Relaxed surfaces of FeCoB (Fmmm)

Miller indices refer to the conventional cell with roughly a = 4.2 Å, b = 7.1 Å, c = 7.2 Å. A slab's termination, or an adsorbate's site, needn't be the most stable one. Unless it was free, the lattice is the bulk crystal's, which may come from another functional.

A (113) slab (10 B, 10 Co and 10 Fe atoms, net moment 38.9 μB), relaxed in r2SCAN:
30
Lattice="4.1083 0 0 0.9437 6.4725 0 0 0 23.1049" pbc="T T F"
B 1.968 1.002 7.222
Fe 4.047 4.111 7.27
Co 4.073 1.447 7.532
Co 1.926 5.674 7.636
B 3.963 6.172 7.805
Fe 2.038 2.958 7.883
B 1.075 4.396 9.108
Fe 2.041 0.999 9.295
Co 3.091 4.822 9.527
Co 4.095 2.637 9.56
Fe 0.973 6.455 9.844
B 2.037 3.009 10.059
B 3.117 1.479 11.093
Fe 1.006 4.478 11.236
Co 3.057 6.142 11.539
Co 1.051 1.833 11.566
Fe 3.102 3.497 11.869
B 0.048 0.024 12.012
B 2.071 4.967 13.046
Fe 3.135 1.521 13.261
Co 4.121 5.339 13.545
Co 1.017 3.154 13.578
Fe 1.123 0.504 13.81
B 3.033 3.58 13.997
Fe 2.071 5.018 15.222
B 4.254 1.803 15.3
Co 2.182 2.301 15.469
Co 3.2 0.056 15.573
Fe 4.169 3.864 15.835
B 1.196 0.501 15.883

A (113) slab with F added as an adsorbate (20 B, 20 Co, 1 F and 20 Fe atoms, net moment 77.6 μB), relaxed in r2SCAN with the first 32 atoms held:
61
Lattice="-3.1646 6.4725 0 -5.052 -6.4725 0 0 0 23.1049" pbc="T T F"
Fe -5.113 -2.361 6.02
B -6.248 1.002 5.972
B -2.14 1.002 5.972
Fe -4.169 4.111 6.02
Co -5.087 -5.025 6.282
Co -4.144 1.447 6.282
Co -7.234 -0.798 6.386
Co -3.126 -0.798 6.386
Fe -3.014 -3.515 6.633
B -5.198 -0.3 6.555
B -1.089 -0.3 6.555
Fe -2.071 2.958 6.633
B -3.977 -2.077 7.858
B -3.033 4.396 7.858
Fe -6.175 0.999 8.045
Fe -2.067 0.999 8.045
Co -5.065 -3.836 8.31
Co -6.069 -1.651 8.277
Co -1.961 -1.651 8.277
Co -4.121 2.637 8.31
Fe -8.187 -0.018 8.594
Fe -4.079 -0.018 8.594
B -3.015 -3.464 8.809
B -2.071 3.009 8.809
B -5.1 1.479 9.843
B -0.991 1.479 9.843
Fe -4.046 -1.994 9.986
Fe -3.102 4.478 9.986
Co -4.001 -4.639 10.316
Co -6.103 -0.33 10.289
Co -1.995 -0.33 10.289
Co -3.057 1.833 10.316
Fe -6.058 -2.974 10.614
Fe -5.116 3.499 10.618
B -8.173 0.024 10.757
B -4.032 0.015 10.795
B -7.095 -1.508 11.792
B -2.988 -1.487 11.789
Fe -5.076 1.514 12.001
Fe -0.976 1.518 12.008
Co -4.03 -3.318 12.315
Co -5.038 -1.141 12.28
Co -0.935 -1.144 12.28
Co -3.096 3.152 12.31
Fe -7.097 0.508 12.549
B -6.125 -2.893 12.734
Fe -2.977 0.51 12.666
B -5.172 3.565 12.751
B -4.919 -4.656 14.035
Fe -2.985 -1.461 13.958
Fe -7.093 -1.45 13.959
B -3.99 1.855 13.969
Co -6.054 2.32 14.221
Co -1.927 2.329 14.194
Co -5.055 0.074 14.275
Co -0.913 0.062 14.283
Fe -4.997 -2.597 14.576
B -7.047 0.515 14.621
Fe -4.045 3.881 14.599
B -2.94 0.512 14.941
F -3.032 0.593 16.295

A (113) slab with F added as an adsorbate (20 B, 20 Co, 1 F and 20 Fe atoms, net moment 77.7 μB), relaxed in r2SCAN with the first 32 atoms held:
61
Lattice="-3.1646 6.4725 0 -5.052 -6.4725 0 0 0 23.1049" pbc="T T F"
Fe -5.113 -2.361 6.02
B -6.248 1.002 5.972
B -2.14 1.002 5.972
Fe -4.169 4.111 6.02
Co -5.087 -5.025 6.282
Co -4.144 1.447 6.282
Co -7.234 -0.798 6.386
Co -3.126 -0.798 6.386
Fe -3.014 -3.515 6.633
B -5.198 -0.3 6.555
B -1.089 -0.3 6.555
Fe -2.071 2.958 6.633
B -3.977 -2.077 7.858
B -3.033 4.396 7.858
Fe -6.175 0.999 8.045
Fe -2.067 0.999 8.045
Co -5.065 -3.836 8.31
Co -6.069 -1.651 8.277
Co -1.961 -1.651 8.277
Co -4.121 2.637 8.31
Fe -8.187 -0.018 8.594
Fe -4.079 -0.018 8.594
B -3.015 -3.464 8.809
B -2.071 3.009 8.809
B -5.1 1.479 9.843
B -0.991 1.479 9.843
Fe -4.046 -1.994 9.986
Fe -3.102 4.478 9.986
Co -4.001 -4.639 10.316
Co -6.103 -0.33 10.289
Co -1.995 -0.33 10.289
Co -3.057 1.833 10.316
Fe -6.058 -2.972 10.621
Fe -5.114 3.496 10.631
B -8.172 0.021 10.761
B -4.064 0.025 10.754
B -7.098 -1.508 11.796
B -2.974 -1.513 11.8
Fe -5.09 1.513 11.998
Fe -0.966 1.527 11.997
Co -4.023 -3.314 12.327
Co -5.041 -1.132 12.296
Co -0.935 -1.14 12.306
Co -3.087 3.151 12.319
Fe -2.981 0.507 12.545
Fe -7.104 0.498 12.56
B -6.12 -2.895 12.753
B -5.129 3.564 12.803
B -4.915 -4.635 14.033
Fe -7.098 -1.446 13.987
Fe -2.996 -1.435 13.967
B -3.985 1.853 13.951
Co -6.043 2.322 14.227
Co -1.94 2.329 14.211
Co -5.022 0.081 14.306
Co -0.929 0.106 14.3
Fe -4.995 -2.581 14.604
B -7.024 0.534 14.616
B -2.962 0.541 14.603
Fe -4.068 3.867 14.757
F -3.772 4.105 16.478

A (113) slab with F added as an adsorbate (20 B, 20 Co, 1 F and 20 Fe atoms, net moment 77.3 μB), relaxed in r2SCAN with the first 32 atoms held:
61
Lattice="-3.1646 6.4725 0 -5.052 -6.4725 0 0 0 23.1049" pbc="T T F"
Fe -5.113 -2.361 6.02
B -6.248 1.002 5.972
B -2.14 1.002 5.972
Fe -4.169 4.111 6.02
Co -5.087 -5.025 6.282
Co -4.144 1.447 6.282
Co -7.234 -0.798 6.386
Co -3.126 -0.798 6.386
Fe -3.014 -3.515 6.633
B -5.198 -0.3 6.555
B -1.089 -0.3 6.555
Fe -2.071 2.958 6.633
B -3.977 -2.077 7.858
B -3.033 4.396 7.858
Fe -6.175 0.999 8.045
Fe -2.067 0.999 8.045
Co -5.065 -3.836 8.31
Co -6.069 -1.651 8.277
Co -1.961 -1.651 8.277
Co -4.121 2.637 8.31
Fe -8.187 -0.018 8.594
Fe -4.079 -0.018 8.594
B -3.015 -3.464 8.809
B -2.071 3.009 8.809
B -5.1 1.479 9.843
B -0.991 1.479 9.843
Fe -4.046 -1.994 9.986
Fe -3.102 4.478 9.986
Co -4.001 -4.639 10.316
Co -6.103 -0.33 10.289
Co -1.995 -0.33 10.289
Co -3.057 1.833 10.316
Fe -6.055 -2.977 10.626
Fe -5.114 3.499 10.622
B -8.177 0.025 10.756
B -4.061 0.024 10.76
B -7.082 -1.512 11.804
B -2.98 -1.512 11.81
Fe -5.081 1.52 11.993
Fe -0.983 1.513 12
Co -4.023 -3.324 12.32
Co -5.035 -1.139 12.292
Co -0.932 -1.136 12.301
Co -3.077 3.153 12.322
Fe -7.092 0.504 12.54
Fe -2.995 0.495 12.565
B -6.093 -2.899 12.777
B -5.168 3.565 12.751
B -4.928 -4.662 13.967
Fe -7.089 -1.437 13.977
Fe -2.982 -1.446 13.988
B -3.971 1.847 14.02
Co -6.054 2.316 14.247
Co -1.921 2.327 14.227
Co -5.04 0.111 14.273
Co -0.909 0.077 14.301
Fe -5.001 -2.615 14.623
B -7.058 0.518 14.619
B -2.906 0.554 14.61
Fe -4.019 3.901 14.596
F -3.414 -2.614 15.779
